Relaxed crystal structures

LiSrAs (Pnma), relaxed in r2SCAN+rVV10:
{"group": "Pnma", "cell": {"a": 7.603, "b": 4.505, "c": 8.022}, "sites": [["Sr", "4c", 0.0067, 0.25, 0.7044], ["Li", "4c", 0.1547, 0.25, 0.0716], ["As", "4c", 0.2768, 0.25, 0.4053]]}

Sr3SnTe4 (Pm-3m), relaxed in r2SCAN+rVV10:
{"group": "Pm-3m", "cell": {"a": 6.595}, "sites": [["Sn", "1a", 0, 0, 0], ["Sr", "3c", 0, 0.5, 0.5], ["Te", "3d", 0.5, 0, 0], ["Te", "1b", 0.5, 0.5, 0.5]]}

Sr3Ga2As4 (C2/c), relaxed in r2SCAN+rVV10:
{"group": "C2/c", "cell": {"a": 13.49, "b": 10.486, "c": 6.791, "beta": 89.7}, "sites": [["Sr", "8f", 0.1232, 0.1272, 0.5356], ["Sr", "4e", 0, 0.3996, 0.25], ["Ga", "8f", 0.2963, 0.1206, 0.083], ["As", "8f", 0.1169, 0.1752, 0.023], ["As", "8f", 0.3437, 0.0848, 0.428]]}

Sr2MgAs2 (Cmc21), relaxed in r2SCAN+rVV10:
{"group": "Cmc2_1", "cell": {"a": 4.437, "b": 16.771, "c": 7.655}, "sites": [["Sr", "4a", 0, 0.2963, 0.47], ["Sr", "4a", 0, 0.4635, 0.1366], ["Mg", "4a", 0, 0.0952, 0.2856], ["As", "4a", 0, 0.0601, 0.9331], ["As", "4a", 0, 0.3287, 0.8696]]}

Sr3InAs3 (Pnma), relaxed in r2SCAN:
{"group": "Pnma", "cell": {"a": 13.146, "b": 4.454, "c": 14.223}, "sites": [["Sr", "4c", 0.2746, 0.25, 0.2914], ["Sr", "4c", 0.5706, 0.25, 0.3938], ["Sr", "4c", 0.3556, 0.25, 1.0033], ["In", "4c", 0.555, 0.25, 0.7982], ["As", "4c", 0.5982, 0.25, 0.6134], ["As", "4c", 0.7446, 0.25, 0.8738], ["As", "4c", 0.0474, 0.25, 0.3558]]}

Sr2SnTe3 (Immm), relaxed in r2SCAN:
{"group": "Immm", "cell": {"a": 4.677, "b": 14.073, "c": 6.602}, "sites": [["Sn", "2a", 0, 0, 0], ["Sr", "4g", 0, 0.3332, 0], ["Te", "2c", 0.5, 0.5, 0], ["Te", "4h", 0, 0.3391, 0.5]]}

Sr2Mg7As6 (R-3), relaxed in r2SCAN:
{"group": "R-3", "cell": {"a": 7.563, "c": 21.688}, "sites": [["Sr", "6c", 0, 0, 0.3334], ["Mg", "3a", 0, 0, 0], ["Mg", "18f", 0.0019, 0.3305, 0.2105], ["As", "18f", 0.002, 0.3245, 0.085]]}

Sr2Mg7As6 (R-3), relaxed in r2SCAN+rVV10:
{"group": "R-3", "cell": {"a": 7.541, "c": 21.598}, "sites": [["Sr", "6c", 0, 0, 0.3333], ["Mg", "3a", 0, 0, 0], ["Mg", "18f", 0.0023, 0.3304, 0.2106], ["As", "18f", 0.0021, 0.3242, 0.0847]]}

Sr2Mg7As6 (P-3m1), relaxed in r2SCAN+rVV10:
{"group": "P-3m1", "cell": {"a": 4.353, "c": 21.481}, "sites": [["Mg", "1a", 0, 0, 0], ["Sr", "2c", 0, 0, 0.3271], ["As", "2d", "1/3", "2/3", 0.0718], ["As", "2d", "1/3", "2/3", 0.4178], ["As", "2d", "1/3", "2/3", 0.7637], ["Mg", "2d", "1/3", "2/3", 0.1985], ["Mg", "2d", "1/3", "2/3", 0.5442], ["Mg", "2d", "1/3", "2/3", 0.8904]]}

Sr2Mg7As6 (P2/m), relaxed in r2SCAN+rVV10:
{"group": "P2/m", "cell": {"a": 7.636, "b": 4.371, "c": 22.088, "beta": 97.64}, "sites": [["Sr", "2m", 0.9335, 0, 0.3313], ["Sr", "2n", 0.4373, 0.5, 0.3308], ["Mg", "2m", 0.8129, 0, 0.0313], ["Mg", "2m", 0.5042, 0, 0.1143], ["Mg", "2n", 0.025, 0.5, 0.1208], ["Mg", "2m", 0.2201, 0, 0.208], ["Mg", "2n", 0.7227, 0.5, 0.2039], ["Mg", "2m", 0.6492, 0, 0.457], ["Mg", "2n", 0.1498, 0.5, 0.4563], ["As", "2m", 0.16, 0, 0.0845], ["As", "2n", 0.6791, 0.5, 0.0813], ["As", "2m", 0.5668, 0, 0.2398], ["As", "2n", 0.0691, 0.5, 0.2447], ["As", "2m", 0.3029, 0, 0.4193], ["As", "2n", 0.8025, 0.5, 0.4199]]}
